Relaxed point defects in ScAl3C3 (P63/mmc)

Each is one defect in a periodic cell, named by the atoms that it adds and removes. Nearby atoms may have rearranged, and its site needn't be the most stable one. Unless it was free, the lattice is the bulk crystal's, which may come from another functional.

Sc in place of one C atom (Al54C53Sc19, charge +4, atomic moments summing to 0.5 μB), loosely relaxed in r2SCAN:
126
Lattice="10.0377 0 0 5.0189 8.6929 0 0 0 16.7203" pbc="T T T"
Sc 6.715 5.806 0.043
C 1.704 0.997 1.298
C 3.354 3.866 1.32
C 10.081 3.874 1.304
C 8.45 1.013 1.55
C 5.011 0.987 1.587
C 6.713 3.851 1.583
C 11.726 6.741 1.586
C 5.02 6.785 1.589
C 8.365 6.763 1.624
Al 10.171 2.006 1.982
Al 6.744 1.908 2.129
Al 3.231 2.024 2.124
Al 11.738 4.683 2.123
Al 10.043 7.728 2.091
Al 13.389 7.781 2.128
Al 4.968 4.797 2.162
Al 8.462 4.772 2.161
Al 6.691 7.843 2.163
Al 4.88 1.028 3.754
Al 11.697 6.608 3.756
Al 6.692 3.848 3.928
Al 5.006 6.766 3.919
Al 8.366 6.762 3.921
Sc 8.721 1.168 4.108
C 3.289 1.981 4.147
C 11.727 4.753 4.147
C 6.633 1.846 4.208
C 5.044 4.842 4.177
C 8.404 4.764 4.178
C 13.281 7.715 4.207
C 6.654 7.79 4.179
C 10.106 7.765 4.198
Al 10.098 3.798 4.433
Al 3.386 3.885 4.432
Al 1.657 1.041 4.472
Al 11.688 8.679 5.18
Al 3.47 1.909 6.17
Al 6.693 2.158 6.233
Al 5.111 4.881 6.188
Al 8.332 4.859 6.188
Al 11.746 4.942 6.168
Al 9.856 7.619 6.232
Al 13.579 7.608 6.229
Al 6.7 7.671 6.189
Al 10.069 1.955 6.387
C 8.358 0.958 6.717
C 1.733 0.965 6.798
C 3.399 3.894 6.784
C 10.067 3.916 6.82
C 5.122 0.919 6.854
C 11.722 6.869 6.852
C 6.719 3.932 7.018
C 5.089 6.746 7.021
C 8.326 6.736 7.001
Sc 6.701 0.004 8.328
Sc 1.743 2.937 8.336
Sc 3.362 0.015 8.411
Sc 5.049 2.934 8.414
Sc 8.375 2.945 8.449
Sc 3.395 5.797 8.412
Sc 6.715 5.807 8.403
Sc 10.063 5.795 8.412
Sc 5.064 8.674 8.446
C 3.377 1.959 9.735
C 10.076 1.953 9.724
C 11.752 4.842 9.741
C 6.729 1.956 9.802
C 10.076 7.748 9.837
C 13.424 7.748 9.802
C 5.037 4.84 9.891
C 8.414 4.837 9.887
C 6.725 7.766 9.877
Al 1.704 1.046 10.546
Al 5.039 1.008 10.533
Al 8.409 0.991 10.538
Al 10.125 3.848 10.546
Al 6.718 3.861 10.546
Al 5.033 6.786 10.545
Al 8.409 6.788 10.532
Al 11.759 6.758 10.531
Al 3.338 3.855 10.553
Al 5.049 4.847 12.393
Al 8.403 4.847 12.38
Al 10.073 7.746 12.435
Al 6.727 7.75 12.395
C 1.707 0.989 12.537
C 5.055 0.986 12.535
C 8.398 0.985 12.536
Al 6.725 1.952 12.526
C 3.381 3.883 12.544
C 6.728 3.886 12.548
C 10.075 3.883 12.538
C 5.056 6.781 12.547
C 8.402 6.782 12.541
C 11.747 6.783 12.534
Al 13.418 7.746 12.522
Al 3.38 1.949 12.711
Al 10.068 1.949 12.728
Al 11.744 4.849 12.697
Al 1.703 0.919 14.53
Al 5.073 0.96 14.538
Al 8.363 0.965 14.54
Al 3.43 3.914 14.537
Al 6.716 3.913 14.544
Al 10.014 3.915 14.529
Al 5.073 6.755 14.543
Al 8.38 6.767 14.537
Al 11.733 6.81 14.536
C 3.389 1.938 15.18
C 10.054 1.942 15.161
C 11.738 4.866 15.189
C 6.719 1.944 15.299
C 8.382 4.86 15.344
C 6.727 7.726 15.339
C 10.07 7.746 15.335
C 13.409 7.744 15.3
C 5.064 4.856 15.351
Sc 1.706 2.914 16.567
Sc 0.029 0.005 16.668
Sc 3.342 0.025 16.682
Sc 6.699 0.001 16.656
Sc 5.031 2.92 16.707
Sc 8.387 2.918 16.67
Sc 3.373 5.791 16.705
Sc 10.062 5.777 16.681

Al in place of one C atom (Al55C53Sc18, charge -1), relaxed in r2SCAN:
126
Lattice="10.0377 0 0 5.0189 8.6929 0 0 0 16.7203" pbc="T T T"
Sc 3.339 0.01 0.012
Sc 6.706 0.01 0.018
Sc 10.041 0.016 0.003
Sc 5.024 2.91 0.03
Sc 8.379 2.895 0.002
Sc 11.703 2.895 0
Sc 3.357 5.797 0.028
Sc 6.693 5.798 0.019
Sc 10.042 5.786 0.011
C 1.662 0.967 1.374
C 8.368 0.967 1.374
C 3.338 3.858 1.419
C 6.697 3.856 1.399
C 10.034 3.852 1.374
C 5.015 6.769 1.399
C 5.016 0.974 1.488
C 8.349 6.752 1.482
C 11.717 6.754 1.485
Al 10.032 7.722 2.136
Al 3.296 1.938 2.169
Al 6.739 1.946 2.172
Al 10.037 1.932 2.201
Al 5.029 4.836 2.174
Al 8.375 4.781 2.172
Al 11.691 4.784 2.17
Al 6.654 7.759 2.172
Al 13.418 7.76 2.173
Al 5.018 0.966 4.03
Al 8.356 6.756 4.047
Al 11.71 6.759 4.04
C 10.031 7.722 4.14
C 3.345 1.929 4.156
C 6.687 1.927 4.156
C 10.036 1.929 4.189
Al 3.348 3.864 4.228
C 5.017 4.827 4.155
C 8.36 4.824 4.156
C 11.709 4.827 4.156
C 6.686 7.724 4.156
C 13.377 7.724 4.156
Al 6.689 3.861 4.297
Al 5.015 6.761 4.3
Al 1.671 0.967 4.414
Al 8.368 0.967 4.412
Al 10.037 3.861 4.418
Al 10.029 7.721 6.141
Al 3.414 1.922 6.163
Al 6.624 1.906 6.163
Al 5.01 4.823 6.181
Al 8.346 4.89 6.163
Al 11.737 4.89 6.164
Al 6.735 7.68 6.162
Al 13.327 7.68 6.164
Al 10.042 1.934 6.26
C 1.722 0.942 6.733
C 8.327 0.943 6.735
C 10.04 3.918 6.728
C 3.363 3.874 6.833
C 6.678 3.865 6.79
C 5.011 6.751 6.788
C 5.019 0.936 6.916
C 8.375 6.767 6.905
C 11.685 6.773 6.912
Sc 8.253 2.944 8.267
Sc 1.78 2.951 8.282
Sc 10.042 5.796 8.325
Sc 5.005 8.572 8.265
Sc 8.371 8.689 8.323
Sc 11.678 8.674 8.323
Sc 5.016 2.89 8.399
Sc 6.707 5.802 8.39
Sc 13.377 5.793 8.396
C 3.396 1.931 9.729
C 6.634 1.944 9.734
C 8.34 4.883 9.734
C 11.734 4.876 9.732
C 6.726 7.678 9.734
C 13.368 7.675 9.738
Al 10.034 1.931 9.769
C 5.019 4.83 9.948
C 10.047 7.732 9.954
Al 5.017 1.043 10.541
Al 6.771 3.824 10.547
Al 8.309 6.728 10.536
Al 11.779 6.723 10.542
Al 5.024 6.851 10.546
Al 1.931 0.806 10.593
Al 8.095 0.813 10.592
Al 3.271 3.822 10.551
Al 10.029 4.167 10.596
Al 10.044 1.938 12.341
Al 5.021 4.832 12.263
Al 10.042 7.73 12.268
C 1.702 0.954 12.578
C 5.024 0.967 12.555
C 8.349 0.958 12.572
C 3.352 3.868 12.554
C 6.694 3.871 12.555
C 10.041 3.898 12.581
C 5.025 6.762 12.555
C 8.375 6.768 12.551
C 11.713 6.768 12.555
Al 3.359 1.938 12.779
Al 6.684 1.941 12.781
Al 8.356 4.841 12.783
Al 11.722 4.84 12.778
Al 6.697 7.715 12.781
Al 13.387 7.717 12.778
Al 5.023 0.895 14.565
Al 1.629 0.994 14.566
Al 8.413 0.994 14.566
Al 10.04 3.813 14.566
Al 3.409 3.901 14.568
Al 6.629 3.903 14.567
Al 5.021 6.689 14.566
Al 8.433 6.802 14.563
Al 11.652 6.802 14.565
C 3.354 1.932 15.184
C 6.687 1.931 15.178
C 8.361 4.84 15.18
C 11.715 4.837 15.185
C 6.7 7.72 15.179
C 13.381 7.723 15.179
C 10.04 1.933 15.319
C 5.019 4.83 15.37
C 10.041 7.729 15.379

One C vacancy (Al114C113Sc38, charge +2), relaxed in r2SCAN:
265
Lattice="11.7107 8.6929 0 -1.673 14.4882 0 3.3459 0 16.7203" pbc="T T T"
Sc 1.685 2.898 0.004
Sc 3.335 5.795 0.008
Sc 6.69 5.786 0.004
Sc 1.663 8.684 0.007
Sc 5.002 8.682 0.008
Sc 8.36 8.684 0.003
Sc 0.012 11.578 0.003
Sc 3.333 11.589 0.007
Sc 6.682 11.592 0.015
Sc 10.039 11.593 0.014
Sc -1.658 14.476 0.005
Sc 1.689 14.477 0
Sc 5.01 14.503 0.003
Sc 8.36 14.514 0.001
Sc 6.693 17.401 0.014
Sc 10.035 17.391 0
Sc 8.368 20.269 0.004
C 8.361 6.776 1.41
C 6.691 9.658 1.384
C 10.027 9.657 1.417
C 5.03 12.545 1.42
C 8.358 12.553 1.445
C 10.032 15.45 1.444
C -0.017 3.862 1.457
C 3.344 3.865 1.538
C 1.665 6.764 1.473
C 5.025 6.773 1.473
C 0.004 9.655 1.495
C 3.359 9.658 1.451
C 1.69 12.546 1.473
C 3.36 15.445 1.481
C 6.694 15.447 1.471
C -0.005 15.452 1.503
C 5.025 18.361 1.487
C 8.363 18.357 1.486
C 10.031 21.252 1.511
Al 1.643 4.842 2.159
Al 5.036 4.844 2.159
Al -0.011 7.716 2.172
Al 3.342 7.734 2.17
Al 6.709 7.749 2.177
Al 10.004 7.738 2.167
Al 1.689 10.618 2.172
Al 5.039 10.62 2.179
Al 8.347 10.606 2.167
Al 11.683 10.624 2.161
Al 0.022 13.509 2.155
Al 3.37 13.504 2.171
Al 6.681 13.512 2.169
Al 10.028 13.532 2.164
Al 1.69 16.402 2.152
Al 5.025 16.421 2.166
Al 8.372 16.415 2.169
Al 10.037 19.306 2.165
Al 6.694 19.351 2.174
Al 1.672 0.967 4.046
Al 3.344 3.862 3.997
Al 10.037 21.252 4.043
Al 5.019 6.76 4.128
Al 0 9.659 4.105
Al 11.708 12.552 4.145
Al 3.348 15.452 4.121
Al 6.693 15.455 4.141
Al 5.018 18.352 4.115
Al 8.364 18.355 4.126
C 3.346 1.931 4.168
C 1.671 4.827 4.17
C 5.015 4.828 4.175
Al 1.672 6.762 4.158
C -0.003 7.727 4.179
C 3.348 7.726 4.181
C 6.69 7.728 4.182
C 10.035 7.727 4.175
Al 3.35 9.657 4.188
Al 10.04 9.659 4.222
C 1.676 10.62 4.182
C 5.021 10.625 4.186
C 8.361 10.622 4.174
C 11.71 10.622 4.17
Al 1.678 12.553 4.154
Al 8.364 12.554 4.16
C 0.002 13.522 4.169
C 3.352 13.521 4.179
C 6.694 13.521 4.183
C 10.035 13.522 4.174
Al 10.035 15.457 4.206
C 5.021 16.42 4.178
C 8.363 16.422 4.179
C 6.69 19.319 4.181
C 10.038 19.321 4.179
Al 8.361 6.76 4.292
Al 6.687 9.656 4.349
Al 5.022 12.555 4.257
Al 3.349 1.936 6.162
Al 1.692 4.832 6.166
Al 5.009 4.815 6.178
Al 3.351 7.72 6.192
Al 6.664 7.695 6.198
Al 10.059 7.708 6.178
Al 1.661 10.622 6.19
Al 4.99 10.632 6.207
Al 8.374 10.634 6.184
Al 11.739 10.624 6.187
Al 0.003 13.525 6.165
Al 3.332 13.538 6.188
Al 6.702 13.541 6.194
Al 10.049 13.532 6.176
Al 5.013 16.418 6.184
Al 8.362 16.43 6.188
Al 11.718 16.435 6.185
Al 6.686 19.287 6.191
Al 10.04 19.321 6.18
C 6.686 9.656 6.831
C 1.67 0.972 6.946
C 5.012 6.746 6.937
C 8.363 6.749 6.855
C 1.677 6.764 6.905
C 3.339 9.658 6.917
C 10.053 9.662 6.886
C 11.719 12.548 6.912
C 1.671 12.558 6.909
C 5.019 12.568 6.889
C 8.376 12.558 6.911
C 3.344 15.457 6.921
C 6.695 15.459 6.928
C 10.04 15.46 6.887
C 5.011 18.343 6.936
C 8.366 18.353 6.932
C 11.705 18.354 6.939
C 10.043 21.251 6.944
C 3.345 3.86 6.955
Sc 1.763 2.947 8.291
Sc 11.719 8.592 8.288
Sc 8.385 8.695 8.331
Sc 9.964 11.642 8.288
Sc 1.65 14.504 8.337
Sc 11.719 14.471 8.332
Sc 5.026 2.899 8.362
Sc 3.357 5.799 8.368
Sc 6.696 5.795 8.367
Sc 1.674 8.679 8.362
Sc 5.02 8.699 8.368
Sc 3.32 11.597 8.368
Sc 6.684 11.603 8.37
Sc 5.001 14.496 8.365
Sc 8.361 14.501 8.367
Sc 6.688 17.378 8.356
Sc 10.046 17.374 8.364
Sc 8.367 20.262 8.368
Sc 11.709 20.273 8.365
C 8.39 10.627 9.747
C 3.316 1.938 9.79
C 1.659 4.806 9.774
C 8.377 4.841 9.841
C 3.34 7.723 9.84
C 6.709 7.739 9.823
C 10.049 7.752 9.755
C 1.671 10.636 9.832
C 5.034 10.621 9.823
C 6.701 13.509 9.845
C 10.048 13.495 9.763
C 5.007 16.419 9.848
C 8.37 16.399 9.844
C 11.688 22.236 9.776
C 5.011 4.827 9.895
C 3.335 13.528 9.879
C 11.711 16.403 9.855
C 10.036 19.328 9.878
Al 6.706 3.862 10.527
Al 1.67 6.72 10.543
Al 5.027 6.782 10.528
Al 8.399 6.792 10.543
Al 3.345 9.663 10.531
Al 6.732 9.673 10.541
Al 5.024 12.548 10.527
Al 1.626 12.576 10.543
Al 6.687 15.446 10.529
Al 10.042 15.406 10.543
Al 3.306 15.478 10.541
Al 8.363 18.338 10.528
Al 11.721 18.347 10.528
Al 3.292 3.841 10.559
Al 9.907 9.586 10.593
Al 13.496 9.585 10.595
Al 8.408 12.529 10.558
Al 11.707 12.701 10.595
Al 10.031 21.306 10.559
Al 5.017 4.829 12.391
Al 3.345 13.521 12.417
Al 10.037 19.322 12.421
C 6.692 3.864 12.542
Al 8.367 4.83 12.487
C 5.019 6.761 12.542
C 8.367 6.763 12.55
Al 3.344 7.725 12.499
Al 6.693 7.727 12.514
C 3.346 9.66 12.54
C 6.697 9.659 12.548
Al 1.672 10.628 12.512
Al 5.022 10.623 12.513
C 5.018 12.555 12.541
Al 6.694 13.517 12.476
C 6.69 15.45 12.542
C 10.038 15.451 12.55
Al 5.017 16.42 12.48
Al 8.364 16.416 12.488
Al 11.708 16.42 12.466
C 8.366 18.349 12.542
C 11.71 18.353 12.541
C 3.347 3.865 12.563
C 10.034 9.658 12.557
C 13.384 9.659 12.561
Al 11.708 10.625 12.632
C 1.672 12.561 12.55
C 8.366 12.554 12.557
C 11.709 12.559 12.559
C 3.345 15.451 12.552
C 13.38 15.452 12.551
C 10.035 21.252 12.56
Al 3.354 1.939 12.707
Al 13.392 13.524 12.749
Al 10.039 7.718 12.779
Al 8.357 10.632 12.783
Al 10.027 13.525 12.763
Al 11.707 22.205 12.75
Al 6.683 3.866 14.544
Al 5.012 6.744 14.545
Al 3.344 9.655 14.548
Al 5.012 12.561 14.545
Al 6.689 15.458 14.546
Al 8.369 18.355 14.544
Al 11.7 18.354 14.544
Al 3.399 3.885 14.571
Al 8.318 6.729 14.56
Al 11.716 6.698 14.57
Al 6.643 9.631 14.562
Al 10.053 9.668 14.586
Al 13.381 9.67 14.584
Al 1.726 12.539 14.557
Al 11.711 12.545 14.583
Al 8.314 12.59 14.574
Al 3.384 15.424 14.558
Al 10.037 15.512 14.557
Al 13.375 15.504 14.557
C 3.362 1.929 15.218
C 10.03 7.714 15.167
C 13.396 7.717 15.186
C 8.35 10.625 15.165
C 10.031 13.538 15.178
C 13.388 13.532 15.188
C 5.031 4.83 15.331
C 8.357 4.821 15.295
C 3.345 7.73 15.284
C 6.676 7.714 15.288
C 5.009 10.624 15.283
C 11.713 10.628 15.25
C 3.357 13.516 15.324
C 6.676 13.534 15.298
C 5.023 16.422 15.301
C 8.358 16.43 15.292
C 11.706 16.436 15.302
C 10.036 19.303 15.317
C 13.386 19.314 15.284
Sc 3.347 5.811 16.717
Sc 6.7 17.389 16.706
